Relaxed structures: Fd-3m LaMg2(110) on I41/amd Sn(100)

2 cells of LaMg2(110) on 6 of Sn(100), with [1-10] along [001]; the film is strained by +2.9% and −0.1% in the plane and −0.8% along its normal. The learned potential PET-MAD placed the film on the substrate, for up to three pairs of terminations. DFT then relaxed up to 6 Å on each side of the interface, with the rest of the substrate held and the rest of the film rigid, and the same atoms of each slab alone.

The interface (16 La, 32 Mg and 48 Sn atoms), relaxed in r2SCAN+rVV10:
96
Lattice="6.3705 0 0 0 17.5094 0 0 0 35.84" pbc="T T F"
Sn 2.746 0.004 7
Sn 5.931 0.004 7
Sn 2.747 2.922 6.961
Sn 5.932 2.922 6.961
Sn 2.746 5.84 7
Sn 5.931 5.84 7
Sn 2.747 8.759 6.961
Sn 5.932 8.759 6.961
Sn 2.746 11.677 7
Sn 5.931 11.677 7
Sn 2.747 14.595 6.961
Sn 5.932 14.595 6.961
Sn 0.949 -0.001 9.719
Sn 4.134 -0.001 9.719
Sn 1.422 2.917 9.701
Sn 4.608 2.917 9.701
Sn 0.949 5.835 9.719
Sn 4.134 5.835 9.719
Sn 1.422 8.753 9.701
Sn 4.608 8.753 9.701
Sn 0.949 11.671 9.719
Sn 4.134 11.671 9.719
Sn 1.422 14.589 9.701
Sn 4.608 14.589 9.701
Sn 2.893 5.776 12.595
Sn 6.207 5.786 12.574
Sn 2.523 14.543 12.561
Sn 5.835 14.534 12.584
Sn 2.642 2.806 12.668
Sn 5.821 2.858 12.656
Sn 5.352 8.668 12.709
Sn 2.903 11.616 12.662
Sn 6.08 11.565 12.675
Sn 3.393 17.419 12.729
Sn 2.251 8.73 12.76
Sn 0.122 17.484 12.775
Sn 5.892 6.557 15.427
Sn 2.845 15.297 15.419
Sn 3.104 6.208 15.498
Sn 5.634 14.96 15.489
Sn 2.708 2.954 15.58
Sn 5.83 3.126 15.552
Sn 6.025 11.709 15.585
Sn 2.903 11.878 15.557
Sn 1.568 8.741 15.705
Sn 0.809 17.489 15.719
Sn 4.346 0.995 17.17
Mg 1.164 4.981 17.155
Sn 4.396 9.748 17.174
Mg 1.2 13.736 17.157
La 4.359 4.38 18.173
La 4.377 13.136 18.175
La 1.145 1.893 18.352
Mg 2.793 7.496 18.384
Mg 6.001 7.517 18.382
La 1.225 10.648 18.352
Mg 2.737 16.273 18.377
Mg 5.945 16.251 18.385
Mg 4.353 0.974 20.023
Mg 1.179 5.314 19.996
Mg 4.385 9.729 20.025
Mg 1.188 14.069 19.996
Mg 2.777 3.16 21.485
Mg 5.947 3.166 21.489
La 4.371 6.433 21.457
La 1.196 8.601 21.474
Mg 2.791 11.921 21.489
Mg 5.962 11.915 21.485
La 4.369 15.187 21.456
La 1.172 17.357 21.475
Mg 4.368 0.955 23.033
Mg 1.185 5.332 23.037
Mg 4.368 9.709 23.033
Mg 1.185 14.087 23.037
La 1.18 1.986 24.543
Mg 2.765 7.495 24.514
Mg 5.976 7.5 24.514
La 1.18 10.741 24.543
Mg 2.765 16.25 24.514
Mg 5.976 16.255 24.514
La 4.368 4.33 24.674
La 4.368 13.085 24.674
Mg 4.368 0.86 26.014
Mg 4.368 9.614 26.014
Mg 1.185 5.307 26.151
Mg 1.185 14.062 26.151
La 4.368 6.294 27.37
La 4.368 15.048 27.37
Mg 2.776 3.01 27.536
Mg 5.947 3.016 27.531
La 1.182 8.602 27.5
Mg 2.776 11.765 27.536
Mg 5.947 11.771 27.531
La 1.182 17.357 27.5
Mg 4.362 0.633 28.94
Mg 4.362 9.387 28.94

The strained slab of Fd-3m LaMg2(110) alone (16 La and 32 Mg atoms), relaxed in r2SCAN+rVV10:
48
Lattice="6.3705 0 0 0 17.5094 0 0 0 25.6" pbc="T T F"
Mg 1.186 5.169 6.825
Mg 1.186 13.923 6.825
La 4.372 4.223 8.225
Mg 2.77 7.467 8.214
Mg 5.975 7.467 8.214
La 4.372 12.979 8.226
Mg 2.77 16.223 8.214
Mg 5.975 16.222 8.213
La 1.188 2.003 8.414
La 1.188 10.758 8.414
Mg 4.373 0.933 9.662
Mg 4.373 9.687 9.663
Mg 1.188 5.253 9.781
Mg 1.188 14.008 9.781
La 4.375 6.351 11.179
La 1.188 8.609 11.197
La 4.375 15.105 11.18
La 1.188 17.363 11.196
Mg 2.81 3.101 11.278
Mg 5.936 3.101 11.279
Mg 2.81 11.856 11.278
Mg 5.936 11.856 11.279
Mg 4.373 0.918 12.798
Mg 1.19 5.296 12.801
Mg 4.373 9.673 12.798
Mg 1.19 14.051 12.801
La 1.185 1.95 14.308
Mg 2.77 7.459 14.279
Mg 5.981 7.464 14.279
La 1.185 10.704 14.308
Mg 2.77 16.214 14.279
Mg 5.981 16.219 14.279
La 4.373 4.294 14.439
La 4.373 13.048 14.439
Mg 4.373 0.823 15.779
Mg 4.373 9.578 15.779
Mg 1.19 5.271 15.916
Mg 1.19 14.026 15.916
La 4.373 6.258 17.135
La 4.373 15.012 17.135
Mg 2.781 2.974 17.3
Mg 5.952 2.98 17.296
La 1.187 8.566 17.265
Mg 2.781 11.729 17.3
Mg 5.952 11.734 17.296
La 1.187 17.32 17.265
Mg 4.367 0.597 18.705
Mg 4.367 9.351 18.705

The interface (16 La, 32 Mg and 48 Sn atoms), relaxed in r2SCAN+rVV10:
96
Lattice="6.3705 0 0 0 17.5094 0 0 0 35.84" pbc="T T F"
Sn 2.747 2.922 7.037
Sn 5.932 2.922 7.037
Sn 2.747 8.759 7.037
Sn 5.932 8.759 7.037
Sn 2.747 14.595 7.037
Sn 5.932 14.595 7.037
Sn 2.746 0.004 7.077
Sn 5.931 0.004 7.077
Sn 2.746 5.84 7.077
Sn 5.931 5.84 7.077
Sn 2.746 11.677 7.077
Sn 5.931 11.677 7.077
Sn 0.949 -0.001 9.795
Sn 4.134 -0.001 9.795
Sn 1.422 2.917 9.777
Sn 4.608 2.917 9.777
Sn 0.949 5.835 9.795
Sn 4.134 5.835 9.795
Sn 1.422 8.753 9.777
Sn 4.608 8.753 9.777
Sn 0.949 11.671 9.795
Sn 4.134 11.671 9.795
Sn 1.422 14.589 9.777
Sn 4.608 14.589 9.777
Sn 2.716 2.938 12.622
Sn 5.916 2.983 12.632
Sn 6.007 11.688 12.647
Sn 3.404 0.035 12.721
Sn 2.371 8.749 12.728
Sn 5.776 14.656 12.658
Sn 0.123 0.05 12.785
Sn 0.187 5.916 12.787
Sn 3.293 5.866 12.806
Sn 5.492 8.718 12.789
Sn 2.764 11.787 12.751
Sn 2.535 14.78 13.333
Sn 2.482 2.417 15.444
Sn 5.704 2.67 15.485
Sn 5.742 11.588 15.504
Sn 2.749 11.2 15.618
Sn 4.607 14.742 15.645
Sn 0.905 16.275 15.57
Sn 4.052 5.87 15.681
Sn 2.08 8.248 15.652
Sn 5.396 8.588 15.807
Sn 4.289 0.326 16.805
Sn 1.082 4.641 16.964
Sn 1.157 13.419 17.031
La 1.053 1.234 18.047
La 0.954 10.085 18.148
La 4.202 3.741 18.183
Mg 5.826 6.871 18.213
La 4.251 12.6 18.241
Mg 2.696 15.678 18.248
Mg 2.624 6.909 18.281
Mg 5.865 15.66 18.355
Mg 4.22 9.118 19.691
Mg 4.246 0.366 19.77
Mg 1.043 4.682 19.829
Mg 1.062 13.483 19.891
Mg 2.659 2.513 21.302
Mg 5.83 2.512 21.297
La 4.237 5.817 21.297
La 1.056 7.988 21.286
Mg 5.818 11.248 21.296
Mg 2.646 11.251 21.288
La 4.226 14.535 21.324
La 1.08 16.791 21.338
Mg 4.248 0.345 22.837
Mg 1.057 4.681 22.843
Mg 4.247 9.09 22.822
Mg 1.056 13.426 22.863
La 1.058 1.378 24.422
La 4.244 3.638 24.422
Mg 2.656 6.881 24.373
Mg 5.84 6.887 24.372
La 1.058 10.133 24.422
La 4.244 12.392 24.422
Mg 2.656 15.636 24.373
Mg 5.84 15.642 24.372
Mg 4.243 0.304 25.9
Mg 1.06 4.703 25.897
Mg 4.243 9.059 25.9
Mg 1.06 13.458 25.897
Mg 2.647 2.502 27.447
Mg 5.833 2.507 27.443
La 4.242 5.768 27.37
La 1.059 7.996 27.367
Mg 2.647 11.256 27.447
Mg 5.833 11.262 27.443
La 4.242 14.523 27.37
La 1.059 16.751 27.367
Mg 4.246 0.134 28.875
Mg 1.06 4.872 28.871
Mg 4.246 8.889 28.875
Mg 1.06 13.627 28.871

The strained slab of Fd-3m LaMg2(110) alone (16 La and 32 Mg atoms), relaxed in r2SCAN+rVV10:
48
Lattice="6.3705 0 0 0 17.5094 0 0 0 24" pbc="T T F"
Mg 2.667 6.896 6.718
Mg 5.852 6.896 6.718
Mg 2.668 15.649 6.718
Mg 5.852 15.649 6.718
La 1.075 1.288 6.886
La 4.259 3.746 6.882
La 1.075 10.043 6.886
La 4.26 12.499 6.881
Mg 4.26 0.393 8.053
Mg 1.075 4.643 8.052
Mg 4.26 9.147 8.054
Mg 1.075 13.398 8.052
La 4.26 5.722 9.603
La 1.075 8.076 9.601
La 4.26 14.477 9.604
La 1.075 16.831 9.6
Mg 2.667 2.521 9.695
Mg 5.853 2.521 9.695
Mg 2.667 11.276 9.695
Mg 5.852 11.276 9.695
Mg 4.26 0.313 11.156
Mg 1.075 4.732 11.155
Mg 4.26 9.068 11.156
Mg 1.075 13.486 11.155
La 1.073 1.394 12.745
La 4.259 3.654 12.745
Mg 2.671 6.897 12.696
Mg 5.855 6.903 12.695
La 1.073 10.149 12.745
La 4.259 12.408 12.745
Mg 2.671 15.652 12.696
Mg 5.855 15.658 12.695
Mg 4.258 0.32 14.223
Mg 1.075 4.719 14.22
Mg 4.258 9.075 14.223
Mg 1.075 13.474 14.22
La 4.258 5.784 15.693
La 1.074 8.012 15.691
La 4.258 14.539 15.693
La 1.074 16.767 15.691
Mg 2.662 2.518 15.77
Mg 5.848 2.523 15.766
Mg 2.662 11.272 15.77
Mg 5.848 11.278 15.766
Mg 4.261 0.15 17.198
Mg 1.075 4.888 17.194
Mg 4.261 8.905 17.198
Mg 1.075 13.643 17.194

The interface (16 La, 32 Mg and 48 Sn atoms), relaxed in r2SCAN+rVV10:
96
Lattice="6.3705 0 0 0 17.5094 0 0 0 33.6" pbc="T T F"
Sn 2.747 2.922 6.644
Sn 5.932 2.922 6.644
Sn 2.747 8.759 6.644
Sn 5.932 8.759 6.644
Sn 2.747 14.595 6.644
Sn 5.932 14.595 6.644
Sn 2.746 0.004 6.683
Sn 5.931 0.004 6.683
Sn 2.746 5.84 6.683
Sn 5.931 5.84 6.683
Sn 2.746 11.677 6.683
Sn 5.931 11.677 6.683
Sn 0.949 -0.001 9.402
Sn 4.134 -0.001 9.402
Sn 1.422 2.917 9.383
Sn 4.608 2.917 9.383
Sn 0.949 5.835 9.402
Sn 4.134 5.835 9.402
Sn 1.422 8.753 9.383
Sn 4.608 8.753 9.383
Sn 0.949 11.671 9.402
Sn 4.134 11.671 9.402
Sn 1.422 14.589 9.383
Sn 4.608 14.589 9.383
Sn 3.176 0.034 12.332
Sn 6.34 0.022 12.274
Sn 3.15 5.83 12.273
Sn 6.36 5.82 12.331
Sn 2.422 8.79 12.315
Sn 5.63 8.779 12.258
Sn 2.453 14.584 12.251
Sn 5.608 14.573 12.32
Sn 2.261 2.929 12.382
Sn 5.447 2.922 12.383
Sn 0.16 11.678 12.39
Sn 3.343 11.684 12.389
Sn 1.343 14.647 15.044
Sn 4.298 5.897 15.062
Sn 4.514 8.723 15.054
Sn 1.109 17.472 15.065
Sn 1.613 8.693 15.237
Sn 4.81 14.68 15.247
Sn 1.325 2.942 15.26
Sn 4.509 2.919 15.259
Sn 0.829 5.927 15.257
Sn 1.118 11.677 15.265
Sn 4.305 11.697 15.264
Sn 4.011 17.442 15.259
Mg 5.944 1.089 17.071
Mg 2.762 4.774 17.07
Mg 6.06 9.837 17.066
Mg 2.874 13.534 17.067
La 2.797 1.645 17.997
La 5.985 4.217 17.996
La 2.838 10.4 17.995
La 6.022 12.97 17.999
Mg 1.231 7.308 18.148
Mg 4.415 7.308 18.076
Mg 1.228 16.063 18.076
Mg 4.415 16.064 18.151
Mg 6.007 0.739 19.82
Mg 2.822 5.123 19.82
Mg 6.015 9.494 19.818
Mg 2.829 13.877 19.819
Mg 1.226 2.933 21.228
Mg 4.412 2.93 21.227
La 6.009 6.239 21.199
La 2.832 8.376 21.201
Mg 1.242 11.685 21.227
Mg 4.427 11.686 21.226
La 6.018 14.993 21.199
La 2.823 17.132 21.203
Mg 6.011 0.741 22.799
Mg 2.829 5.119 22.802
Mg 6.011 9.495 22.799
Mg 2.829 13.873 22.802
Mg 1.235 7.308 24.234
Mg 4.423 7.304 24.233
Mg 1.235 16.063 24.234
Mg 4.423 16.058 24.233
La 2.824 1.725 24.377
La 6.008 4.138 24.384
La 2.824 10.48 24.377
La 6.008 12.893 24.384
Mg 6.016 0.659 25.878
Mg 2.83 5.188 25.875
Mg 6.016 9.413 25.878
Mg 2.83 13.943 25.875
La 6.009 6.079 27.026
La 2.83 8.52 27.027
La 6.009 14.834 27.026
La 2.83 17.274 27.027
Mg 1.23 2.928 27.163
Mg 4.415 2.921 27.167
Mg 1.23 11.683 27.163
Mg 4.415 11.676 27.167

The strained slab of Fd-3m LaMg2(110) alone (16 La and 32 Mg atoms), relaxed in r2SCAN+rVV10:
48
Lattice="6.3705 0 0 0 17.5094 0 0 0 24" pbc="T T F"
Mg 6.032 0.906 6.783
Mg 2.847 4.955 6.782
Mg 6.031 9.661 6.783
Mg 2.848 13.709 6.782
Mg 1.254 7.309 8.174
Mg 4.438 7.309 8.174
Mg 1.254 16.063 8.174
Mg 4.439 16.063 8.174
La 2.846 1.827 8.337
La 6.033 4.037 8.334
La 2.845 10.581 8.337
La 6.033 12.791 8.334
Mg 6.032 0.743 9.765
Mg 2.847 5.12 9.765
Mg 6.031 9.497 9.765
Mg 2.847 13.875 9.765
La 6.033 6.178 11.173
La 2.847 8.439 11.175
La 6.032 14.933 11.172
La 2.847 17.193 11.176
Mg 1.252 2.934 11.319
Mg 4.439 2.932 11.319
Mg 1.252 11.688 11.319
Mg 4.439 11.686 11.318
Mg 6.032 0.743 12.81
Mg 2.849 5.121 12.813
Mg 6.032 9.497 12.81
Mg 2.849 13.876 12.813
Mg 1.256 7.31 14.245
Mg 4.443 7.306 14.244
Mg 1.256 16.065 14.245
Mg 4.443 16.06 14.244
La 2.845 1.727 14.387
La 6.029 4.14 14.395
La 2.845 10.482 14.387
La 6.029 12.895 14.395
Mg 6.036 0.661 15.888
Mg 2.85 5.19 15.886
Mg 6.036 9.415 15.888
Mg 2.85 13.945 15.886
La 6.029 6.081 17.037
La 2.851 8.522 17.038
La 6.029 14.836 17.037
La 2.851 17.276 17.038
Mg 1.25 2.93 17.174
Mg 4.435 2.923 17.178
Mg 1.25 11.685 17.174
Mg 4.435 11.678 17.178
